Relaxed structures from a DFT study of OC(O)CC(O)CFO adsorbed on Cu(111)

They can include metastable forms and reference structures, such as a clean host or a free molecule. Learned potentials proposed many of the starting structures, and made any amorphous part.

A slab (C4Cu64FO4), relaxed in rev-vdW-DF2 with the first 32 atoms held:
73
Lattice="10.2041 0 0 -5.102 8.837 0 0 0 25" pbc="T T F"
Cu 1.276 0.736 6
Cu 3.826 0.736 6
Cu 6.378 0.736 6
Cu 8.929 0.736 6
Cu 0 2.946 6
Cu 2.551 2.946 6
Cu 5.102 2.946 6
Cu 7.653 2.946 6
Cu -1.276 5.155 6
Cu 1.275 5.155 6
Cu 3.826 5.155 6
Cu 6.378 5.155 6
Cu -2.551 7.364 6
Cu 0 7.364 6
Cu 2.551 7.364 6
Cu 5.102 7.364 6
Cu 0 0 8.083
Cu 2.551 0 8.083
Cu 5.102 0 8.083
Cu 7.653 0 8.083
Cu -1.276 2.209 8.083
Cu 1.275 2.209 8.083
Cu 3.826 2.209 8.083
Cu 6.378 2.209 8.083
Cu -2.551 4.418 8.083
Cu 0 4.418 8.083
Cu 2.551 4.418 8.083
Cu 5.102 4.418 8.083
Cu -3.827 6.628 8.083
Cu -1.276 6.628 8.083
Cu 1.276 6.628 8.083
Cu 3.826 6.628 8.083
Cu -0.04 1.487 10.147
Cu 7.627 1.489 10.133
Cu -1.303 3.696 10.134
Cu 1.259 3.699 10.14
Cu 3.794 3.695 10.134
Cu 6.339 3.693 10.129
Cu -0.013 5.901 10.142
Cu 2.507 1.474 10.191
Cu 5.044 1.477 10.168
Cu -2.57 5.915 10.161
Cu 2.54 5.937 10.194
Cu 5.08 5.91 10.157
Cu -3.83 8.112 10.154
Cu -1.286 8.12 10.155
Cu 1.294 8.12 10.164
Cu 3.831 8.109 10.173
Cu 1.137 0.804 12.211
Cu 6.292 0.784 12.184
Cu 8.83 0.832 12.18
Cu -0.029 3.01 12.183
Cu 2.515 2.977 12.208
Cu 5.054 2.962 12.207
Cu 7.609 2.99 12.181
Cu -1.264 5.144 12.2
Cu 3.822 5.141 12.2
Cu 6.374 5.115 12.199
Cu 1.281 5.17 12.218
Cu -2.476 7.291 12.21
Cu 5.197 7.286 12.235
Cu 0.056 7.35 12.158
Cu 3.785 0.756 12.288
Cu 2.591 7.357 12.335
C -4.658 8.426 13.803
O 3.145 8.646 13.834
O -2.25 8.432 13.901
C -3.434 8.783 14.369
C 4.292 8.699 14.567
C 1.764 0.9 15.539
O 1.673 2.088 15.455
O 9.383 0.113 15.757
F 2.105 0.276 16.682

A slab (C4Cu64FO4), relaxed in rev-vdW-DF2 with the first 32 atoms held:
73
Lattice="10.2041 0 0 -5.102 8.837 0 0 0 25" pbc="T T F"
Cu 1.276 0.736 6
Cu 3.826 0.736 6
Cu 6.378 0.736 6
Cu 8.929 0.736 6
Cu 0 2.946 6
Cu 2.551 2.946 6
Cu 5.102 2.946 6
Cu 7.653 2.946 6
Cu -1.276 5.155 6
Cu 1.275 5.155 6
Cu 3.826 5.155 6
Cu 6.378 5.155 6
Cu -2.551 7.364 6
Cu 0 7.364 6
Cu 2.551 7.364 6
Cu 5.102 7.364 6
Cu 0 0 8.083
Cu 2.551 0 8.083
Cu 5.102 0 8.083
Cu 7.653 0 8.083
Cu -1.276 2.209 8.083
Cu 1.275 2.209 8.083
Cu 3.826 2.209 8.083
Cu 6.378 2.209 8.083
Cu -2.551 4.418 8.083
Cu 0 4.418 8.083
Cu 2.551 4.418 8.083
Cu 5.102 4.418 8.083
Cu -3.827 6.628 8.083
Cu -1.276 6.628 8.083
Cu 1.276 6.628 8.083
Cu 3.826 6.628 8.083
Cu -0.029 1.493 10.134
Cu -1.299 3.687 10.14
Cu 6.362 3.687 10.143
Cu -2.578 5.907 10.134
Cu -0.033 5.918 10.146
Cu -3.856 8.127 10.129
Cu -1.304 8.115 10.133
Cu 5.094 1.446 10.164
Cu 2.518 1.519 10.168
Cu 7.607 1.459 10.195
Cu 1.251 3.718 10.19
Cu 3.804 3.68 10.155
Cu 2.538 5.888 10.154
Cu 5.071 5.895 10.162
Cu 1.27 8.092 10.173
Cu 3.798 8.109 10.157
Cu 8.936 0.745 12.2
Cu 1.236 0.768 12.207
Cu 3.742 0.785 12.184
Cu 5.141 2.903 12.158
Cu 7.641 2.932 12.218
Cu -0.046 2.959 12.208
Cu -1.348 5.146 12.182
Cu 3.925 5.125 12.21
Cu 6.39 5.149 12.2
Cu 1.145 5.238 12.21
Cu 2.663 7.319 12.236
Cu -2.613 7.379 12.18
Cu -0.133 7.399 12.179
Cu 5.132 7.386 12.199
Cu 6.402 0.704 12.335
Cu 2.512 2.97 12.287
C 1.846 6.445 13.802
O 0.456 8.416 13.834
O 3.048 4.359 13.9
C 2.151 5.207 14.369
C 0.982 7.395 14.566
O 0.3 4.133 15.458
C 1.374 4.647 15.541
O 0.758 7.279 15.756
F 2.088 4.662 16.682

A slab (C4Cu64FO4), relaxed in rev-vdW-DF2 with the first 32 atoms held:
73
Lattice="10.2041 0 0 -5.102 8.837 0 0 0 25" pbc="T T F"
Cu 1.276 0.736 6
Cu 3.826 0.736 6
Cu 6.378 0.736 6
Cu 8.929 0.736 6
Cu 0 2.946 6
Cu 2.551 2.946 6
Cu 5.102 2.946 6
Cu 7.653 2.946 6
Cu -1.276 5.155 6
Cu 1.275 5.155 6
Cu 3.826 5.155 6
Cu 6.378 5.155 6
Cu -2.551 7.364 6
Cu 0 7.364 6
Cu 2.551 7.364 6
Cu 5.102 7.364 6
Cu 0 0 8.083
Cu 2.551 0 8.083
Cu 5.102 0 8.083
Cu 7.653 0 8.083
Cu -1.276 2.209 8.083
Cu 1.275 2.209 8.083
Cu 3.826 2.209 8.083
Cu 6.378 2.209 8.083
Cu -2.551 4.418 8.083
Cu 0 4.418 8.083
Cu 2.551 4.418 8.083
Cu 5.102 4.418 8.083
Cu -3.827 6.628 8.083
Cu -1.276 6.628 8.083
Cu 1.276 6.628 8.083
Cu 3.826 6.628 8.083
Cu 2.507 1.51 10.149
Cu -1.294 3.683 10.131
Cu 6.361 3.689 10.126
Cu -2.575 5.902 10.134
Cu 2.53 5.911 10.138
Cu 5.089 5.911 10.137
Cu -1.298 8.091 10.149
Cu 3.819 8.125 10.142
Cu 0.004 1.471 10.185
Cu 5.082 1.474 10.154
Cu 7.604 1.466 10.188
Cu 1.258 3.693 10.159
Cu 3.794 3.692 10.152
Cu -0.027 5.93 10.167
Cu -3.827 8.132 10.185
Cu 1.248 8.123 10.18
Cu 3.769 0.77 12.074
Cu 8.915 0.755 12.207
Cu -0.044 2.972 12.206
Cu 5.107 2.993 12.153
Cu 7.633 2.955 12.205
Cu -1.289 5.12 12.179
Cu 6.331 5.129 12.174
Cu 1.251 5.198 12.18
Cu 3.822 5.214 12.181
Cu -2.623 7.243 12.199
Cu 2.58 7.376 12.182
Cu 5.071 7.388 12.196
Cu 6.356 0.777 12.349
Cu 2.498 3.074 12.252
Cu 0.026 7.347 12.27
Cu 1.238 0.782 12.416
C 2.63 0.744 13.834
O 0.495 8.535 13.959
O 3.23 3.062 14.218
O -2.148 7.19 14.158
C -1.841 8.41 14.324
C 3.416 1.834 14.391
C -0.458 8.815 14.877
O 4.505 1.426 15.097
F -0.151 8.272 16.086

A slab (C4Cu64FO4), relaxed in rev-vdW-DF2 with the first 32 atoms held:
73
Lattice="10.2041 0 0 -5.102 8.837 0 0 0 25" pbc="T T F"
Cu 1.276 0.736 6
Cu 3.826 0.736 6
Cu 6.378 0.736 6
Cu 8.929 0.736 6
Cu 0 2.946 6
Cu 2.551 2.946 6
Cu 5.102 2.946 6
Cu 7.653 2.946 6
Cu -1.276 5.155 6
Cu 1.275 5.155 6
Cu 3.826 5.155 6
Cu 6.378 5.155 6
Cu -2.551 7.364 6
Cu 0 7.364 6
Cu 2.551 7.364 6
Cu 5.102 7.364 6
Cu 0 0 8.083
Cu 2.551 0 8.083
Cu 5.102 0 8.083
Cu 7.653 0 8.083
Cu -1.276 2.209 8.083
Cu 1.275 2.209 8.083
Cu 3.826 2.209 8.083
Cu 6.378 2.209 8.083
Cu -2.551 4.418 8.083
Cu 0 4.418 8.083
Cu 2.551 4.418 8.083
Cu 5.102 4.418 8.083
Cu -3.827 6.628 8.083
Cu -1.276 6.628 8.083
Cu 1.276 6.628 8.083
Cu 3.826 6.628 8.083
Cu 5.075 1.496 10.136
Cu 7.627 1.5 10.139
Cu -1.303 3.686 10.139
Cu 1.247 3.685 10.143
Cu -0.03 5.902 10.134
Cu -1.3 8.114 10.13
Cu 1.255 8.122 10.132
Cu 3.808 8.104 10.147
Cu -0.005 1.458 10.187
Cu 2.518 1.461 10.162
Cu 3.795 3.7 10.157
Cu 6.349 3.737 10.186
Cu -2.587 5.915 10.161
Cu 2.535 5.89 10.166
Cu 5.065 5.893 10.184
Cu -3.862 8.108 10.158
Cu 3.854 0.781 12.19
Cu 6.354 0.763 12.203
Cu 8.861 0.762 12.197
Cu -0.047 2.942 12.212
Cu 2.485 2.921 12.173
Cu 5.082 2.951 12.188
Cu 7.612 2.985 12.211
Cu -1.29 5.147 12.187
Cu 1.203 5.149 12.191
Cu -2.494 7.374 12.16
Cu 0.002 7.372 12.174
Cu 2.475 7.391 12.19
Cu 4.969 7.372 12.22
Cu 1.22 0.743 12.311
Cu 3.71 5.104 12.26
Cu 6.358 5.242 12.341
O -2.976 8.433 13.776
C 5.721 6.551 13.869
O 3.953 4.979 14.226
C -3.642 7.55 14.582
C 4.909 5.71 14.661
O -3.56 7.628 15.792
C 5.17 5.523 16.146
O 5.948 4.751 16.607
F 4.289 6.228 16.894

A slab (C4Cu64FO4), relaxed in rev-vdW-DF2 with the first 32 atoms held:
73
Lattice="10.2041 0 0 -5.102 8.837 0 0 0 25" pbc="T T F"
Cu 1.276 0.736 6
Cu 3.826 0.736 6
Cu 6.378 0.736 6
Cu 8.929 0.736 6
Cu 0 2.946 6
Cu 2.551 2.946 6
Cu 5.102 2.946 6
Cu 7.653 2.946 6
Cu -1.276 5.155 6
Cu 1.275 5.155 6
Cu 3.826 5.155 6
Cu 6.378 5.155 6
Cu -2.551 7.364 6
Cu 0 7.364 6
Cu 2.551 7.364 6
Cu 5.102 7.364 6
Cu 0 0 8.083
Cu 2.551 0 8.083
Cu 5.102 0 8.083
Cu 7.653 0 8.083
Cu -1.276 2.209 8.083
Cu 1.275 2.209 8.083
Cu 3.826 2.209 8.083
Cu 6.378 2.209 8.083
Cu -2.551 4.418 8.083
Cu 0 4.418 8.083
Cu 2.551 4.418 8.083
Cu 5.102 4.418 8.083
Cu -3.827 6.628 8.083
Cu -1.276 6.628 8.083
Cu 1.276 6.628 8.083
Cu 3.826 6.628 8.083
Cu 0.005 1.49 10.119
Cu 2.527 1.484 10.145
Cu 1.264 3.693 10.121
Cu 3.823 3.702 10.13
Cu -2.587 5.9 10.148
Cu -0.028 5.887 10.134
Cu -1.314 8.111 10.134
Cu 5.102 1.481 10.159
Cu 7.626 1.489 10.176
Cu -1.329 3.674 10.176
Cu 6.379 3.687 10.19
Cu 2.527 5.909 10.155
Cu 5.075 5.939 10.192
Cu -3.877 8.121 10.195
Cu 1.252 8.116 10.154
Cu 3.79 8.098 10.154
Cu 8.982 0.804 12.074
Cu 0.009 3.006 12.143
Cu 3.828 0.738 12.171
Cu 6.298 0.735 12.243
Cu 1.377 0.771 12.249
Cu 2.551 2.993 12.181
Cu 5.062 2.965 12.201
Cu 1.221 5.136 12.186
Cu -1.327 5.163 12.203
Cu 3.797 5.153 12.207
Cu 6.331 5.189 12.212
Cu -0.102 7.326 12.157
Cu 2.435 7.27 12.205
Cu -2.591 7.351 12.202
Cu 7.639 2.951 12.393
Cu 5.024 7.384 12.424
C 4.419 8.677 13.831
O 1.995 8.452 13.851
C 8.214 0.189 14.191
O 1.39 1.006 14.31
O 7.66 2.532 14.307
C 0.154 0.864 14.482
C 8.184 1.529 14.956
O -0.526 1.744 15.216
F 7.644 1.378 16.207
